Relaxed structures: Pnma NiSi(001) on Pnma SrIn2O4(001)

2 cells of NiSi(001) on 1 of SrIn2O4(001), with [010] along [010]; the film is strained by −1.6% and −3.8% in the plane and +3.4% along its normal. The learned potential PET-MAD placed the film on the substrate, for up to three pairs of terminations. DFT then relaxed up to 6 Å on each side of the interface, with the rest of the substrate held and the rest of the film rigid, and the same atoms of each slab alone.

The interface (16 In, 20 Ni, 32 O, 20 Si and 8 Sr atoms), relaxed in r2SCAN+rVV10:
96
Lattice="3.2748 0 0 0 9.8291 0 0 0 50.4" pbc="T T F"
O 0.82 9.706 6.866
O 2.455 2.833 7.471
Sr 0.819 7.48 7.608
In 2.457 0.716 7.847
In 0.818 3.998 7.974
O 2.455 5.585 8.064
O 2.455 8.479 9.076
O 0.819 1.156 9.459
O 0.818 4.183 10.074
In 2.455 5.619 10.446
In 0.819 9.052 10.444
Sr 2.456 2.369 10.916
O 0.818 6.918 11.091
O 2.456 9.587 11.73
O 2.456 4.694 12.439
O 0.819 2.033 13.017
Sr 2.456 7.315 13.185
In 2.456 0.687 13.661
In 0.819 4.116 13.718
O 0.819 9.035 14.081
O 0.819 6.108 14.701
O 2.456 3.721 15.183
O 2.456 0.794 15.803
In 2.456 5.713 16.167
In 0.819 9.142 16.223
Sr 0.819 2.514 16.699
O 2.456 7.796 16.867
O 0.819 5.135 17.446
O 0.819 0.22 18.197
O 2.456 2.882 18.775
Sr 0.819 7.429 18.943
In 0.819 4.227 19.419
In 2.456 0.798 19.476
O 2.456 5.708 19.839
O 2.456 8.635 20.459
O 0.819 1.194 20.941
O 0.819 4.121 21.561
In 0.819 9.031 21.925
In 2.456 5.602 21.981
Sr 2.456 2.4 22.457
O 0.819 6.947 22.625
O 2.456 9.609 23.204
O 2.455 4.678 23.91
O 0.818 2.03 24.55
Sr 2.455 7.387 24.657
In 0.818 4.12 25.149
In 2.455 0.668 25.228
O 0.818 9.053 25.677
O 0.817 6.106 26.088
O 2.455 3.789 26.651
O 2.455 0.869 27.346
In 2.454 5.799 27.5
In 0.817 9.093 27.908
Sr 0.817 2.553 28.052
O 2.454 7.717 28.277
O 0.816 5.023 28.805
Si 0.815 0.4 30.363
Si 0.816 5.41 30.41
Ni 2.453 6.989 30.989
Ni 2.453 2.029 31.067
Ni 2.453 4.579 31.694
Ni 2.453 9.492 31.791
Si 0.815 3.059 32.193
Si 0.815 8.004 32.205
Si 2.452 1.312 33.232
Si 2.452 6.22 33.186
Ni 0.815 4.67 33.833
Ni 0.815 9.578 33.875
Ni 0.815 2.23 34.523
Ni 0.815 7.126 34.497
Si 2.452 3.756 35.139
Si 2.452 8.66 35.147
Si 0.815 0.608 36.052
Si 0.815 5.522 36.052
Ni 2.452 2.133 36.717
Ni 2.452 7.048 36.717
Ni 2.452 4.591 37.366
Ni 2.452 9.505 37.366
Si 0.815 3.065 38.029
Si 0.815 7.98 38.029
Si 2.454 1.285 38.92
Si 2.454 6.2 38.92
Ni 0.817 4.677 39.593
Ni 0.817 9.592 39.593
Ni 0.816 2.207 40.213
Ni 0.816 7.121 40.213
Si 2.454 3.732 40.865
Si 2.454 8.646 40.865
Si 0.815 0.609 41.836
Si 0.815 5.524 41.836
Ni 2.452 2.11 42.388
Ni 2.452 7.025 42.388
Ni 2.452 4.534 43.038
Ni 2.452 9.449 43.038
Si 0.816 3.058 43.588
Si 0.816 7.972 43.588

The slab of Pnma SrIn2O4(001) alone (16 In, 32 O and 8 Sr atoms), relaxed in r2SCAN+rVV10:
56
Lattice="3.2748 0 0 0 9.8291 0 0 0 35.84" pbc="T T F"
O 0.82 9.706 6.962
O 2.455 2.833 7.567
Sr 0.819 7.48 7.704
In 2.457 0.716 7.943
In 0.818 3.998 8.07
O 2.455 5.585 8.16
O 2.455 8.479 9.172
O 0.819 1.156 9.555
O 0.818 4.183 10.17
In 2.455 5.619 10.542
In 0.819 9.052 10.54
Sr 2.456 2.369 11.012
O 0.818 6.918 11.187
O 2.456 9.587 11.826
O 2.456 4.694 12.535
O 0.819 2.033 13.113
Sr 2.456 7.315 13.281
In 2.456 0.687 13.758
In 0.819 4.116 13.814
O 0.819 9.035 14.178
O 0.819 6.108 14.797
O 2.456 3.721 15.28
O 2.456 0.794 15.899
In 2.456 5.713 16.263
In 0.819 9.142 16.32
Sr 0.819 2.514 16.796
O 2.456 7.796 16.964
O 0.819 5.135 17.542
O 0.819 0.22 18.293
O 2.456 2.882 18.871
Sr 0.819 7.429 19.04
In 0.819 4.227 19.516
In 2.456 0.798 19.572
O 2.456 5.708 19.936
O 2.456 8.635 20.556
O 0.819 1.194 21.038
O 0.819 4.121 21.657
In 0.819 9.031 22.021
In 2.456 5.602 22.078
Sr 2.456 2.4 22.553
O 0.819 6.947 22.722
O 2.456 9.609 23.3
O 2.456 4.677 24.015
O 0.819 2.005 24.653
Sr 2.456 7.283 24.814
In 2.456 0.697 25.281
In 0.819 4.139 25.293
O 0.819 9.094 25.669
O 0.818 6.077 26.281
O 2.456 3.571 26.666
O 2.456 0.679 27.665
In 0.819 8.922 27.765
In 2.456 5.643 27.885
Sr 0.819 2.573 28.137
O 2.456 7.756 28.27
O 0.819 4.803 28.878

The strained slab of Pnma NiSi(001) alone (20 Ni and 20 Si atoms), relaxed in r2SCAN+rVV10:
40
Lattice="3.2748 0 0 0 9.8291 0 0 0 26.88" pbc="T T F"
Si 0.812 0.599 6.826
Si 0.812 5.514 6.826
Ni 2.449 2.099 7.434
Ni 2.449 7.014 7.434
Ni 2.449 4.603 8.072
Ni 2.449 9.518 8.072
Si 0.812 3.089 8.623
Si 0.812 8.004 8.623
Si 2.449 1.303 9.589
Si 2.449 6.217 9.589
Ni 0.812 4.681 10.252
Ni 0.812 9.595 10.252
Ni 0.812 2.231 10.894
Ni 0.812 7.146 10.894
Si 2.449 3.756 11.539
Si 2.449 8.671 11.539
Si 0.812 0.623 12.45
Si 0.812 5.537 12.45
Ni 2.449 2.148 13.114
Ni 2.449 7.062 13.114
Ni 2.449 4.605 13.764
Ni 2.449 9.52 13.764
Si 0.812 3.08 14.427
Si 0.812 7.994 14.427
Si 2.451 1.3 15.318
Si 2.451 6.215 15.318
Ni 0.814 4.692 15.99
Ni 0.814 9.606 15.99
Ni 0.813 2.221 16.611
Ni 0.813 7.136 16.611
Si 2.451 3.747 17.263
Si 2.451 8.661 17.263
Si 0.812 0.623 18.234
Si 0.812 5.538 18.234
Ni 2.449 2.125 18.786
Ni 2.449 7.039 18.786
Ni 2.449 4.549 19.436
Ni 2.449 9.463 19.436
Si 0.813 3.072 19.986
Si 0.813 7.987 19.986
